Relaxed structures from a DFT study of S on As's site at the perfect screw dislocation in GaAs (F-43m)

They can include metastable forms and reference structures, such as a clean host or a free molecule. Learned potentials proposed many of the starting structures, and made any amorphous part.

The defect in the dipole's cell (As287Ga288S, charge -1), relaxed in r2SCAN:
576
Lattice="21.2493 -19.6576 2.0034 20.655 19.6576 -2.0062 0 0 16.0337" pbc="T T T"
Ga 30.11 10.228 -0.971
As 13.845 9.35 -0.756
As 27.782 9.453 -0.759
Ga 13.842 6.896 -0.684
As 25.475 6.173 -0.569
Ga 16.16 10.179 -0.599
Ga 23.129 10.259 -0.57
As 16.159 12.633 -0.561
Ga 25.433 13.56 -0.594
As 18.515 6.123 -0.51
Ga 20.826 6.963 -0.493
As 20.815 9.419 -0.532
As 23.119 12.717 -0.507
Ga 18.467 13.476 -0.471
Ga 18.544 3.67 -0.368
As 18.444 15.93 -0.321
Ga 20.741 16.786 -0.291
Ga 33.848 0.302 0.037
Ga 40.716 0.401 0.026
As 20.655 19.235 -0.027
Ga 5.787 0.486 0.113
As 25.707 -3.653 0.372
Ga 14.123 -2.955 0.378
As 5.688 2.926 0.384
Ga 28.022 -2.809 0.46
Ga 30.051 0.522 0.536
Ga 35.973 3.596 0.452
As 33.661 2.733 0.639
Ga 8.003 3.701 0.617
As 11.854 -3.883 0.692
As 8.011 6.167 0.728
As 30.418 -6.932 0.828
Ga 11.813 -6.299 0.773
Ga 31.291 6.944 0.904
As 10.34 9.405 0.975
As 31.294 9.406 0.983
As 9.462 -6.972 1.12
Ga 10.332 6.945 1.057
Ga 32.734 -6.153 1.204
As 28.947 6.236 1.208
Ga 12.674 10.169 1.209
As 32.724 -3.683 1.292
As 12.728 2.786 1.325
Ga 28.976 3.807 1.276
Ga 26.62 10.28 1.283
As 15.021 6.09 1.366
Ga 24.309 6.994 1.44
As 17.33 9.376 1.422
As 24.301 9.452 1.417
As 26.619 12.742 1.361
Ga 14.994 13.438 1.438
Ga 7.042 -2.766 1.528
Ga 15.034 3.633 1.513
As 21.995 6.155 1.518
Ga 17.337 6.921 1.471
Ga 19.643 10.216 1.474
As 19.632 12.67 1.527
Ga 21.94 13.515 1.523
As 4.741 -3.637 1.586
Ga 35.05 -2.943 1.607
As 26.678 2.898 1.571
As 10.712 -0.567 1.658
As 19.713 2.85 1.672
Ga 22.018 3.698 1.654
As 21.905 15.968 1.683
Ga 12.946 0.371 1.912
Ga 26.641 0.425 1.866
As 17.502 -0.453 2.014
As 34.979 -0.503 2.02
As 24.36 -0.395 1.965
Ga 2.278 0.44 2.006
Ga 19.796 0.402 1.954
Ga 37.27 0.371 2.049
As 6.957 -0.33 2.096
As 20.003 -16.806 2.298
Ga 22.305 -15.952 2.31
As 22.202 -3.69 2.277
Ga 17.572 -2.904 2.266
Ga 24.506 -2.835 2.31
As 22.284 -13.498 2.444
As 19.926 -6.989 2.437
Ga 22.237 -6.143 2.437
As 15.271 -3.753 2.399
As 37.179 2.814 2.404
Ga 4.532 3.733 2.407
Ga 17.621 -12.75 2.497
Ga 24.596 -12.658 2.515
As 17.62 -10.289 2.544
As 24.597 -10.2 2.542
Ga 19.934 -9.446 2.49
Ga 15.281 -6.207 2.537
As 15.306 -13.593 2.601
As 26.918 -6.898 2.596
As 29.274 -3.616 2.598
Ga 10.613 -2.913 2.611
Ga 26.911 -9.353 2.672
As 9.176 3.015 2.719
Ga 12.967 -9.481 2.761
As 12.971 -7.03 2.773
Ga 29.251 -6.085 2.773
Ga 32.474 3.646 2.77
As 32.477 6.11 2.847
Ga 29.989 0.657 3.038
Ga 30.115 10.247 3.038
Ga 9.075 0.61 3.066
As 11.526 6.108 3.13
As 33.932 -7.042 3.203
Ga 8.291 -6.099 3.188
Ga 11.525 3.643 3.225
Ga 31.58 -2.9 3.332
As 30.12 3.061 3.29
Ga 13.848 6.911 3.331
Ga 27.781 7.016 3.259
As 13.842 9.366 3.261
As 27.784 9.471 3.261
As 8.316 -3.627 3.363
As 25.47 6.185 3.438
Ga 16.161 10.182 3.413
Ga 23.126 10.252 3.438
Ga 25.429 13.55 3.407
As 18.507 6.112 3.5
Ga 20.821 6.955 3.514
As 20.812 9.412 3.477
As 16.157 12.635 3.454
As 23.117 12.709 3.501
Ga 18.466 13.478 3.542
As 36.239 -3.77 3.587
As 16.219 2.813 3.58
Ga 18.533 3.656 3.642
Ga 25.493 3.728 3.554
Ga 38.534 -2.912 3.708
Ga 3.547 -2.831 3.651
As 23.185 2.889 3.676
As 18.44 15.932 3.696
Ga 20.736 16.789 3.725
As 27.878 -0.331 3.899
Ga 23.232 0.439 3.942
As 38.484 -0.462 3.987
As 3.385 -0.392 3.993
As 20.955 -0.424 3.98
Ga 16.265 0.373 3.959
Ga 40.765 0.401 4.022
As 20.65 19.237 4.012
As 13.937 -0.481 4.064
Ga 5.652 0.442 4.076
Ga 33.909 0.368 4.104
As 23.479 -16.769 4.29
Ga 18.829 -15.997 4.338
As 18.737 -3.727 4.285
Ga 21.037 -2.873 4.25
As 31.67 -0.565 4.322
Ga 18.763 -6.181 4.435
As 25.696 -3.634 4.378
Ga 14.08 -2.926 4.385
Ga 28.004 -2.767 4.443
As 5.709 2.91 4.395
As 18.804 -13.541 4.479
As 25.762 -13.471 4.526
Ga 21.114 -12.696 4.459
As 21.107 -10.239 4.496
Ga 23.422 -9.396 4.529
As 16.455 -7.022 4.526
As 23.414 -6.939 4.467
Ga 35.99 3.631 4.47
Ga 14.146 -12.763 4.649
Ga 16.458 -9.477 4.565
Ga 25.73 -6.093 4.555
Ga 28.076 -12.65 4.695
As 14.148 -10.31 4.716
As 28.079 -10.198 4.699
As 11.746 -3.661 4.677
As 33.686 2.788 4.661
Ga 7.997 3.836 4.677
As 30.417 -6.966 4.84
Ga 11.762 -6.147 4.773
As 7.988 6.257 4.753
Ga 30.407 -9.419 4.927
Ga 31.282 6.946 4.915
As 10.343 9.412 4.986
As 31.29 9.407 4.988
As 9.454 -6.945 5.136
Ga 10.336 6.957 5.064
Ga 32.769 -6.293 5.192
As 28.947 6.21 5.238
Ga 12.674 10.174 5.241
As 32.811 -3.876 5.253
Ga 28.933 3.761 5.348
Ga 26.607 10.291 5.295
As 12.722 2.737 5.366
As 15.015 6.075 5.38
As 17.329 9.372 5.433
As 24.296 9.449 5.427
As 26.603 12.743 5.374
Ga 7.061 -2.807 5.504
Ga 15.032 3.611 5.534
As 21.99 6.156 5.528
Ga 17.334 6.914 5.483
Ga 24.302 6.992 5.452
Ga 19.644 10.214 5.483
As 19.636 12.671 5.536
Ga 14.989 13.441 5.453
Ga 21.946 13.518 5.531
As 4.748 -3.653 5.587
Ga 35.081 -2.961 5.599
As 26.633 2.928 5.579
Ga 9.039 0.559 5.674
As 19.712 2.85 5.679
Ga 22.017 3.701 5.662
As 21.915 15.974 5.691
Ga 19.781 0.4 5.934
Ga 26.688 0.48 5.851
As 17.498 -0.46 5.963
As 35.135 -0.516 5.978
As 6.83 -0.386 6.028
As 24.395 -0.379 5.97
Ga 37.376 0.369 6.043
Ga 12.853 0.331 6.129
Ga 2.284 0.439 6.059
As 20.011 -16.809 6.306
Ga 22.31 -15.959 6.316
As 22.204 -3.683 6.291
Ga 17.563 -2.908 6.263
Ga 24.505 -2.822 6.324
Ga 22.239 -6.138 6.449
As 15.264 -3.76 6.381
As 37.195 2.807 6.405
Ga 4.53 3.732 6.391
As 22.288 -13.503 6.452
Ga 17.631 -12.735 6.509
Ga 24.598 -12.661 6.525
As 24.59 -10.207 6.55
Ga 19.938 -9.438 6.502
As 19.928 -6.982 6.451
Ga 15.28 -6.214 6.532
As 15.318 -13.568 6.619
As 17.625 -10.277 6.558
As 26.902 -6.927 6.598
As 29.224 -3.656 6.57
Ga 12.963 -9.48 6.736
Ga 26.909 -9.383 6.674
As 12.962 -7.025 6.721
As 9.171 2.874 6.653
Ga 29.224 -6.111 6.769
Ga 10.612 -3.013 6.825
Ga 32.431 3.638 6.79
As 31.634 -0.585 6.895
As 32.46 6.106 6.856
Ga 30.11 10.238 7.049
Ga 31.567 -3.017 7.134
As 10.697 -0.587 7.082
As 11.51 6.107 7.136
Ga 8.271 -6.106 7.21
Ga 11.481 3.645 7.202
As 33.926 -7.039 7.252
As 30.104 2.91 7.289
Ga 13.841 6.899 7.341
Ga 27.767 7.041 7.256
As 13.842 9.354 7.276
As 27.775 9.483 7.266
As 8.274 -3.648 7.403
Ga 16.159 10.181 7.422
Ga 23.131 10.259 7.45
Ga 25.435 13.557 7.427
As 18.517 6.122 7.511
As 25.465 6.187 7.451
Ga 20.829 6.962 7.528
As 20.817 9.418 7.489
As 16.155 12.635 7.464
As 23.12 12.716 7.514
Ga 18.464 13.477 7.55
As 36.229 -3.767 7.609
As 16.246 2.817 7.598
Ga 25.483 3.73 7.593
Ga 38.521 -2.912 7.724
Ga 3.562 -2.825 7.656
As 23.176 2.89 7.688
Ga 18.547 3.669 7.654
As 18.438 15.93 7.703
Ga 20.735 16.785 7.73
As 27.739 -0.401 7.912
Ga 33.787 0.306 7.901
Ga 23.213 0.438 7.935
As 38.453 -0.466 8.038
As 3.485 -0.381 8.017
As 20.921 -0.42 7.983
Ga 16.432 0.381 7.966
As 20.647 19.233 8.007
As 14.19 -0.502 8.053
Ga 40.729 0.398 8.054
Ga 5.788 0.486 8.135
Ga 29.93 0.596 8.193
As 23.474 -16.767 8.306
Ga 18.836 -15.993 8.347
As 18.723 -3.721 8.293
Ga 21.026 -2.869 8.259
Ga 18.754 -6.176 8.445
As 25.686 -3.658 8.381
Ga 14.126 -2.953 8.396
As 5.688 2.927 8.404
As 18.809 -13.54 8.486
As 25.764 -13.471 8.538
Ga 21.117 -12.698 8.465
As 21.108 -10.243 8.504
Ga 23.42 -9.402 8.539
As 16.442 -7.015 8.537
As 23.409 -6.949 8.477
Ga 28 -2.818 8.465
Ga 35.964 3.598 8.461
Ga 16.448 -9.473 8.576
Ga 25.723 -6.109 8.561
As 33.658 2.727 8.635
Ga 8.004 3.703 8.636
Ga 14.13 -12.749 8.661
Ga 28.071 -12.629 8.739
As 14.127 -10.284 8.724
As 28.077 -10.182 8.724
As 11.856 -3.879 8.709
As 8.011 6.169 8.748
As 30.405 -6.952 8.842
Ga 11.815 -6.295 8.791
Ga 30.41 -9.409 8.938
Ga 31.289 6.953 8.928
As 10.338 9.413 8.996
As 31.294 9.413 9.002
As 9.463 -6.964 9.138
Ga 10.332 6.952 9.076
Ga 32.722 -6.171 9.191
As 32.721 -3.715 9.233
As 28.941 6.258 9.227
Ga 12.664 10.201 9.232
As 12.729 2.787 9.344
Ga 28.959 3.835 9.301
Ga 26.62 10.282 9.318
As 15.021 6.093 9.388
As 17.329 9.379 9.443
As 24.301 9.454 9.44
As 26.62 12.744 9.386
Ga 7.043 -2.766 9.547
Ga 15.034 3.636 9.534
As 21.997 6.154 9.542
Ga 17.337 6.923 9.491
Ga 24.31 6.997 9.466
Ga 19.642 10.217 9.493
As 19.629 12.672 9.547
Ga 14.977 13.463 9.451
Ga 21.938 13.514 9.542
As 4.743 -3.64 9.606
Ga 35.03 -2.924 9.592
As 26.667 2.904 9.576
As 10.714 -0.565 9.676
As 19.717 2.85 9.695
Ga 22.022 3.697 9.681
As 21.901 15.967 9.703
Ga 12.948 0.372 9.931
Ga 26.61 0.432 9.893
As 17.505 -0.453 10.038
As 34.877 -0.494 9.96
As 24.337 -0.395 9.981
Ga 2.272 0.439 10.033
Ga 19.8 0.402 9.986
Ga 37.192 0.357 10.036
As 6.959 -0.33 10.116
As 20.004 -16.809 10.321
Ga 22.306 -15.953 10.33
As 22.201 -3.691 10.296
Ga 17.574 -2.904 10.288
Ga 24.504 -2.833 10.33
As 15.272 -3.752 10.418
As 37.153 2.802 10.417
Ga 4.532 3.736 10.426
As 22.283 -13.499 10.464
Ga 17.621 -12.749 10.513
Ga 24.594 -12.66 10.533
Ga 19.933 -9.445 10.508
As 19.925 -6.989 10.456
Ga 22.236 -6.143 10.457
As 15.306 -13.59 10.614
As 17.62 -10.288 10.561
As 24.593 -10.203 10.56
As 26.909 -6.906 10.609
Ga 15.283 -6.206 10.556
As 29.262 -3.631 10.567
Ga 10.615 -2.912 10.63
Ga 26.905 -9.357 10.688
Ga 30.14 0.575 10.684
As 9.177 3.017 10.737
Ga 12.968 -9.478 10.78
As 12.972 -7.027 10.791
Ga 29.234 -6.082 10.777
Ga 32.465 3.633 10.776
As 32.478 6.1 10.857
Ga 9.077 0.612 11.084
As 11.525 6.114 11.148
Ga 30.116 10.242 11.061
As 33.909 -7.002 11.229
Ga 8.293 -6.099 11.209
Ga 31.57 -2.798 11.182
As 30.134 2.966 11.227
Ga 11.526 3.647 11.243
Ga 13.844 6.924 11.348
Ga 27.795 6.994 11.298
As 13.835 9.385 11.279
As 27.79 9.455 11.29
As 8.318 -3.627 11.382
Ga 16.156 10.196 11.428
Ga 25.429 13.551 11.429
As 18.509 6.112 11.518
As 25.476 6.182 11.462
Ga 20.822 6.956 11.534
As 20.812 9.412 11.495
Ga 23.126 10.252 11.459
As 16.146 12.65 11.466
As 23.117 12.709 11.519
As 36.206 -3.743 11.599
As 16.221 2.811 11.598
Ga 25.508 3.724 11.573
Ga 18.456 13.486 11.557
Ga 38.505 -2.903 11.723
Ga 3.545 -2.833 11.669
As 23.198 2.886 11.701
Ga 18.534 3.656 11.663
As 18.424 15.941 11.708
Ga 20.724 16.791 11.739
As 27.965 -0.293 11.829
As 38.412 -0.455 11.999
As 3.386 -0.393 12.014
As 20.973 -0.422 12.011
Ga 16.266 0.372 11.98
Ga 23.259 0.435 11.981
Ga 40.712 0.398 12.04
As 20.631 19.24 12.018
As 13.938 -0.482 12.083
Ga 33.686 0.269 12.075
Ga 5.653 0.443 12.095
As 31.47 -0.643 12.219
As 23.478 -16.769 12.31
As 18.742 -3.727 12.305
Ga 21.044 -2.872 12.272
Ga 18.808 -16.006 12.354
As 25.72 -3.625 12.388
Ga 14.081 -2.927 12.404
Ga 28.025 -2.714 12.404
As 5.71 2.912 12.412
As 18.796 -13.547 12.496
As 25.764 -13.467 12.544
Ga 21.109 -12.698 12.476
As 21.107 -10.24 12.514
Ga 23.423 -9.393 12.548
As 16.456 -7.023 12.545
As 23.421 -6.935 12.485
Ga 18.765 -6.181 12.454
Ga 35.943 3.6 12.485
Ga 16.458 -9.478 12.583
Ga 25.739 -6.082 12.569
Ga 14.143 -12.767 12.666
Ga 28.078 -12.641 12.713
As 14.148 -10.313 12.733
As 28.083 -10.187 12.715
As 11.747 -3.663 12.696
As 33.646 2.729 12.666
Ga 7.998 3.84 12.694
Ga 11.762 -6.149 12.792
As 7.99 6.263 12.769
Ga 30.409 -9.392 12.944
As 30.421 -6.935 12.851
Ga 31.289 6.921 12.932
As 10.342 9.427 13
As 31.291 9.388 13.007
Ga 10.336 6.968 13.08
As 9.455 -6.949 13.156
Ga 32.757 -6.192 13.221
As 32.763 -3.761 13.238
As 28.977 6.117 13.251
Ga 12.668 10.205 13.257
Ga 26.61 10.284 13.315
As 12.721 2.737 13.381
Ga 28.995 3.628 13.359
As 15.015 6.075 13.39
As 17.327 9.376 13.444
As 24.298 9.445 13.446
As 26.604 12.738 13.393
Ga 7.062 -2.808 13.521
Ga 15.03 3.611 13.548
As 21.992 6.154 13.546
Ga 17.331 6.917 13.496
Ga 24.306 6.986 13.472
Ga 19.641 10.217 13.497
As 19.633 12.674 13.547
Ga 14.983 13.456 13.471
Ga 21.944 13.52 13.546
As 4.748 -3.653 13.605
Ga 35.043 -2.935 13.625
As 26.66 2.91 13.596
Ga 9.04 0.56 13.69
As 19.717 2.849 13.697
Ga 22.024 3.699 13.68
As 21.913 15.976 13.701
Ga 26.804 0.465 13.837
As 17.503 -0.462 13.982
As 35.006 -0.49 13.994
As 6.833 -0.386 14.044
As 24.476 -0.377 13.997
Ga 19.787 0.399 13.956
Ga 12.85 0.33 14.145
Ga 2.271 0.441 14.07
Ga 37.277 0.359 14.063
As 19.996 -16.809 14.322
Ga 22.301 -15.959 14.332
As 22.222 -3.68 14.309
Ga 17.564 -2.91 14.28
Ga 24.53 -2.82 14.337
As 15.265 -3.762 14.398
As 37.173 2.803 14.42
Ga 4.529 3.734 14.405
As 22.287 -13.502 14.469
Ga 17.617 -12.746 14.525
Ga 24.6 -12.653 14.541
Ga 19.935 -9.441 14.519
As 19.932 -6.983 14.468
Ga 15.278 -6.217 14.55
Ga 22.245 -6.136 14.466
As 15.305 -13.589 14.634
As 17.622 -10.285 14.575
As 24.6 -10.196 14.566
As 26.927 -6.898 14.614
As 29.262 -3.582 14.587
Ga 26.921 -9.36 14.69
As 12.961 -7.032 14.739
As 9.171 2.874 14.668
Ga 12.961 -9.489 14.754
Ga 29.255 -6.054 14.784
Ga 10.611 -3.014 14.842
Ga 32.436 3.597 14.794
As 32.462 6.076 14.876
As 10.695 -0.588 15.098
As 11.51 6.107 15.149
Ga 8.271 -6.109 15.227
Ga 31.596 -2.925 15.208
Ga 11.481 3.645 15.216
As 33.914 -7.001 15.269
Ga 27.787 7 15.254
As 8.274 -3.65 15.42
As 30.151 2.782 15.363
As 36.216 -3.752 15.625
S 31.781 -0.607 15.551
As 16.244 2.816 15.61
Ga 25.501 3.714 15.608
Ga 38.512 -2.905 15.744
Ga 3.56 -2.822 15.669
As 23.188 2.885 15.703
Ga 23.247 0.433 15.943
As 38.433 -0.458 16.038
As 3.484 -0.379 16.024
As 20.945 -0.419 15.997
As 27.866 -0.396 15.965
Ga 16.428 0.38 15.979
As 14.187 -0.505 16.068
As 23.471 -16.765 16.319
As 18.728 -3.72 16.309
Ga 21.033 -2.868 16.272
Ga 18.819 -15.998 16.363
As 18.803 -13.543 16.502
Ga 21.113 -12.699 16.481
As 21.11 -10.243 16.52
As 23.418 -6.945 16.493
Ga 18.754 -6.177 16.46
As 25.766 -13.467 16.554
Ga 16.445 -9.477 16.592
Ga 23.424 -9.399 16.555
As 16.442 -7.018 16.554
Ga 25.735 -6.104 16.577
Ga 14.125 -12.763 16.676
As 14.125 -10.294 16.742
As 28.082 -10.172 16.74
Ga 28.073 -12.622 16.755
Ga 30.414 -9.395 16.955
